Relaxed structures: Fm-3m Pt(100) on Pm-3m BaZrO3(100)

9 cells of Pt(100) on 4 of BaZrO3(100), with [01-1] along [010]; the film is strained by +0.5% and +0.5% in the plane and −0.7% along its normal. The learned potential PET-MAD placed the film on the substrate, for up to three pairs of terminations. DFT then relaxed up to 6 Å on each side of the interface, with the rest of the substrate held and the rest of the film rigid, and the same atoms of each slab alone.

The interface (Ba20O60Pt54Zr20), relaxed in r2SCAN+rVV10:
154
Lattice="8.3894 0 0 0 8.3894 0 0 0 44.8" pbc="T T F"
O 2.089 2.092 6.947
O 6.283 2.092 6.947
O 2.089 6.287 6.947
O 6.283 6.287 6.947
Ba 0.007 0.002 7.097
Ba 4.201 0.002 7.097
Ba 0.007 4.197 7.097
Ba 4.201 4.197 7.097
Zr 2.098 2.097 8.988
O 4.193 2.091 9.014
Zr 6.293 2.097 8.988
O 8.388 2.091 9.014
O 2.095 4.192 9.014
O 6.29 4.192 9.014
Zr 2.098 6.291 8.988
O 4.193 6.285 9.014
Zr 6.293 6.291 8.988
O 8.388 6.285 9.014
O 2.095 8.387 9.014
O 6.29 8.387 9.014
O 2.097 2.096 11.139
O 6.292 2.096 11.139
O 2.097 6.29 11.139
O 6.292 6.29 11.139
Ba 0 -0.001 11.162
Ba 4.195 -0.001 11.162
Ba 0 4.194 11.162
Ba 4.195 4.194 11.162
O 2.097 0 13.229
O 6.292 0 13.229
O 0 2.097 13.229
Zr 2.097 2.097 13.229
O 4.195 2.097 13.229
Zr 6.292 2.097 13.229
O 2.097 4.195 13.229
O 6.292 4.195 13.229
O 0 6.292 13.229
Zr 2.097 6.292 13.229
O 4.195 6.292 13.229
Zr 6.292 6.292 13.229
Ba 0 0 15.326
Ba 4.195 0 15.326
O 2.097 2.097 15.326
O 6.292 2.097 15.326
Ba 0 4.195 15.326
Ba 4.195 4.195 15.326
O 2.097 6.292 15.326
O 6.292 6.292 15.326
O 2.097 0 17.423
O 6.292 0 17.423
O 0 2.097 17.423
Zr 2.097 2.097 17.423
O 4.195 2.097 17.423
Zr 6.292 2.097 17.423
O 2.097 4.195 17.423
O 6.292 4.195 17.423
O 0 6.292 17.423
Zr 2.097 6.292 17.423
O 4.195 6.292 17.423
Zr 6.292 6.292 17.423
Ba 0 0 19.521
Ba 4.195 0 19.521
O 2.097 2.097 19.521
O 6.292 2.097 19.521
Ba 0 4.195 19.521
Ba 4.195 4.195 19.521
O 2.097 6.292 19.521
O 6.292 6.292 19.521
O 2.095 0 21.537
O 6.295 0 21.536
O 4.195 2.111 21.537
O 4.195 6.279 21.537
Zr 2.114 2.082 21.608
Zr 6.276 2.081 21.608
Zr 2.114 6.309 21.608
Zr 6.276 6.309 21.608
O 0 2.094 21.655
O 2.093 4.195 21.654
O 6.297 4.195 21.655
O 0 6.297 21.655
Ba 0.001 4.196 23.601
Ba 0 0.001 23.703
O 2.272 1.925 23.719
O 6.118 1.923 23.719
Ba 4.195 4.195 23.702
O 2.272 6.466 23.719
O 6.119 6.468 23.719
Ba 4.194 0 23.793
O 0.001 2.13 25.355
O 2.068 4.196 25.355
O 6.323 4.196 25.354
O 0.001 6.262 25.355
Zr 2.006 2.191 25.748
Zr 6.385 2.191 25.748
Zr 2.006 6.201 25.748
Zr 6.385 6.201 25.748
O 1.983 0.001 25.946
O 6.411 0.001 25.947
O 4.196 2.216 25.947
O 4.195 6.178 25.946
Pt 1.408 0.006 27.97
Pt 6.993 0.007 27.969
Pt 4.201 2.798 27.97
Pt 4.203 5.603 27.97
Pt 1.373 2.832 28.342
Pt 7.026 2.832 28.341
Pt 1.373 5.567 28.343
Pt 7.027 5.568 28.342
Pt 4.201 0.005 28.353
Pt 0.004 1.32 30.117
Pt 2.881 4.199 30.12
Pt 5.514 4.2 30.117
Pt 0.005 7.076 30.12
Pt 2.795 1.408 30.154
Pt 5.604 1.409 30.154
Pt 2.796 6.99 30.153
Pt 5.604 6.99 30.154
Pt 0.004 4.199 30.285
Pt 1.408 0.004 32.104
Pt 4.199 0.004 32.091
Pt 6.991 0.004 32.105
Pt 1.413 2.789 32.101
Pt 4.199 2.796 32.105
Pt 6.984 2.79 32.1
Pt 1.414 5.609 32.101
Pt 4.199 5.602 32.105
Pt 6.984 5.608 32.101
Pt 0.004 1.403 34.017
Pt 2.801 1.403 34.017
Pt 5.597 1.403 34.017
Pt 0.004 4.199 34.017
Pt 2.801 4.199 34.017
Pt 5.597 4.199 34.017
Pt 0.004 6.995 34.017
Pt 2.801 6.995 34.017
Pt 5.597 6.995 34.017
Pt 1.404 0.004 35.962
Pt 4.2 0.004 35.962
Pt 6.996 0.004 35.962
Pt 1.404 2.8 35.962
Pt 4.2 2.8 35.962
Pt 6.996 2.8 35.962
Pt 1.404 5.597 35.962
Pt 4.2 5.597 35.962
Pt 6.996 5.597 35.962
Pt 0.006 1.404 37.859
Pt 2.803 1.404 37.859
Pt 5.599 1.404 37.859
Pt 0.006 4.201 37.859
Pt 2.803 4.201 37.859
Pt 5.599 4.201 37.859
Pt 0.006 6.997 37.859
Pt 2.803 6.997 37.859
Pt 5.599 6.997 37.859

The strained slab of Fm-3m Pt(100) alone (Pt54), relaxed in r2SCAN+rVV10:
54
Lattice="8.3894 0 0 0 8.3894 0 0 0 23.04" pbc="T T F"
Pt 1.407 0.005 6.721
Pt 4.204 0.005 6.721
Pt 7 0.005 6.721
Pt 1.407 2.802 6.721
Pt 4.204 2.802 6.721
Pt 7 2.802 6.721
Pt 1.407 5.599 6.721
Pt 4.203 5.599 6.721
Pt 7 5.599 6.721
Pt 0.009 1.404 8.632
Pt 2.806 1.404 8.632
Pt 5.602 1.404 8.632
Pt 0.009 4.2 8.632
Pt 2.805 4.2 8.632
Pt 5.602 4.2 8.632
Pt 0.009 6.997 8.632
Pt 2.805 6.997 8.632
Pt 5.602 6.997 8.632
Pt 1.406 0.005 10.565
Pt 4.203 0.005 10.565
Pt 6.999 0.005 10.565
Pt 1.406 2.801 10.565
Pt 4.203 2.801 10.565
Pt 6.999 2.802 10.565
Pt 1.406 5.598 10.565
Pt 4.203 5.598 10.565
Pt 6.999 5.598 10.565
Pt 0.008 1.403 12.491
Pt 2.804 1.403 12.491
Pt 5.601 1.403 12.491
Pt 0.008 4.199 12.491
Pt 2.804 4.199 12.491
Pt 5.601 4.199 12.491
Pt 0.008 6.995 12.491
Pt 2.804 6.995 12.491
Pt 5.601 6.995 12.491
Pt 1.407 0.004 14.436
Pt 4.204 0.004 14.436
Pt 7 0.004 14.436
Pt 1.407 2.8 14.436
Pt 4.204 2.8 14.436
Pt 7 2.8 14.436
Pt 1.407 5.597 14.436
Pt 4.204 5.597 14.436
Pt 7 5.597 14.436
Pt 0.01 1.405 16.334
Pt 2.806 1.405 16.334
Pt 5.603 1.405 16.334
Pt 0.01 4.201 16.334
Pt 2.806 4.201 16.334
Pt 5.603 4.201 16.334
Pt 0.01 6.997 16.334
Pt 2.806 6.997 16.334
Pt 5.603 6.997 16.334

The interface (Ba20O60Pt54Zr20), relaxed in r2SCAN+rVV10:
154
Lattice="8.3894 0 0 0 8.3894 0 0 0 44.8" pbc="T T F"
O 0.002 2.095 6.912
Zr 2.095 2.093 6.94
O 4.197 2.095 6.912
Zr 6.29 2.093 6.94
O 2.101 4.192 6.913
O 6.295 4.192 6.913
O 0.002 6.289 6.912
Zr 2.095 6.288 6.94
O 4.197 6.289 6.912
Zr 6.29 6.288 6.94
O 2.101 8.387 6.913
O 6.295 8.387 6.913
Ba 4.193 4.192 8.847
Ba 8.387 4.192 8.847
Ba 4.193 8.387 8.847
Ba 8.387 8.387 8.847
O 2.1 2.096 8.922
O 6.294 2.096 8.922
O 2.1 6.29 8.922
O 6.294 6.29 8.922
O 0.001 2.095 11.033
Zr 2.095 2.096 11.042
O 4.196 2.095 11.033
Zr 6.29 2.096 11.042
O 2.1 4.194 11.035
O 6.295 4.194 11.035
O 0.001 6.289 11.033
Zr 2.095 6.291 11.042
O 4.196 6.289 11.033
Zr 6.29 6.291 11.042
O 2.1 8.388 11.035
O 6.295 8.388 11.035
Ba 0 0 13.118
Ba 4.195 0 13.118
O 2.097 2.097 13.118
O 6.292 2.097 13.118
Ba 0 4.195 13.118
Ba 4.195 4.195 13.118
O 2.097 6.292 13.118
O 6.292 6.292 13.118
O 2.097 0 15.215
O 6.292 0 15.215
O 0 2.097 15.215
Zr 2.097 2.097 15.215
O 4.195 2.097 15.215
Zr 6.292 2.097 15.215
O 2.097 4.195 15.215
O 6.292 4.195 15.215
O 0 6.292 15.215
Zr 2.097 6.292 15.215
O 4.195 6.292 15.215
Zr 6.292 6.292 15.215
Ba 0 0 17.312
Ba 4.195 0 17.312
O 2.097 2.097 17.312
O 6.292 2.097 17.312
Ba 0 4.195 17.312
Ba 4.195 4.195 17.312
O 2.097 6.292 17.312
O 6.292 6.292 17.312
O 2.097 0 19.41
O 6.292 0 19.41
O 0 2.097 19.41
Zr 2.097 2.097 19.41
O 4.195 2.097 19.41
Zr 6.292 2.097 19.41
O 2.097 4.195 19.41
O 6.292 4.195 19.41
O 0 6.292 19.41
Zr 2.097 6.292 19.41
O 4.195 6.292 19.41
Zr 6.292 6.292 19.41
Ba 0 0 21.492
Ba 4.195 0 21.498
O 2.119 2.076 21.506
O 6.271 2.076 21.506
Ba 0 4.195 21.489
Ba 4.195 4.195 21.492
O 2.12 6.314 21.506
O 6.27 6.314 21.506
O 0 2.086 23.517
O 2.113 4.195 23.516
O 6.277 4.195 23.516
O 0 6.304 23.515
O 2.108 0 23.628
O 6.282 0 23.629
Zr 2.097 2.098 23.604
O 4.195 2.083 23.628
Zr 6.293 2.098 23.604
Zr 2.097 6.292 23.604
O 4.195 6.307 23.63
Zr 6.293 6.292 23.604
Ba 0 4.196 25.497
Ba 0 0.001 25.571
Ba 4.194 0.003 25.648
Ba 4.195 4.195 25.571
O 2.015 2.181 25.686
O 6.376 2.182 25.686
O 2.012 6.208 25.686
O 6.378 6.207 25.686
Pt 1.69 2.508 27.717
Pt 6.704 2.505 27.717
Pt 1.692 5.883 27.717
Pt 6.702 5.885 27.717
Pt 1.378 0 28.45
Pt 7.018 0 28.451
Pt 4.197 2.817 28.45
Pt 4.197 5.566 28.451
Pt 4.197 8.387 28.612
Pt 0 4.196 29.033
Pt 0.002 1.703 30.029
Pt 2.493 4.192 30.029
Pt 5.898 4.192 30.032
Pt 0.002 6.687 30.032
Pt 2.703 1.493 30.271
Pt 5.692 1.493 30.271
Pt 2.702 6.892 30.27
Pt 5.693 6.892 30.27
Pt 1.359 2.836 32.105
Pt 4.197 2.847 32.07
Pt 7.036 2.836 32.105
Pt 1.359 5.548 32.105
Pt 4.197 5.538 32.069
Pt 7.036 5.549 32.105
Pt 1.347 8.387 32.069
Pt 4.197 8.386 32.094
Pt 7.046 8.387 32.07
Pt 0.002 1.396 34.02
Pt 2.799 1.396 34.02
Pt 5.595 1.396 34.02
Pt 0.002 4.192 34.02
Pt 2.799 4.192 34.02
Pt 5.595 4.192 34.02
Pt 0.002 6.989 34.02
Pt 2.799 6.989 34.02
Pt 5.595 6.989 34.02
Pt 1.402 2.793 35.965
Pt 4.198 2.793 35.965
Pt 6.995 2.793 35.965
Pt 1.402 5.59 35.965
Pt 4.198 5.59 35.965
Pt 6.995 5.59 35.965
Pt 1.402 8.386 35.965
Pt 4.198 8.386 35.965
Pt 6.995 8.386 35.965
Pt 0.004 1.397 37.862
Pt 2.801 1.397 37.862
Pt 5.598 1.397 37.862
Pt 0.004 4.194 37.862
Pt 2.801 4.194 37.862
Pt 5.598 4.194 37.862
Pt 0.004 6.99 37.862
Pt 2.801 6.99 37.862
Pt 5.598 6.99 37.862
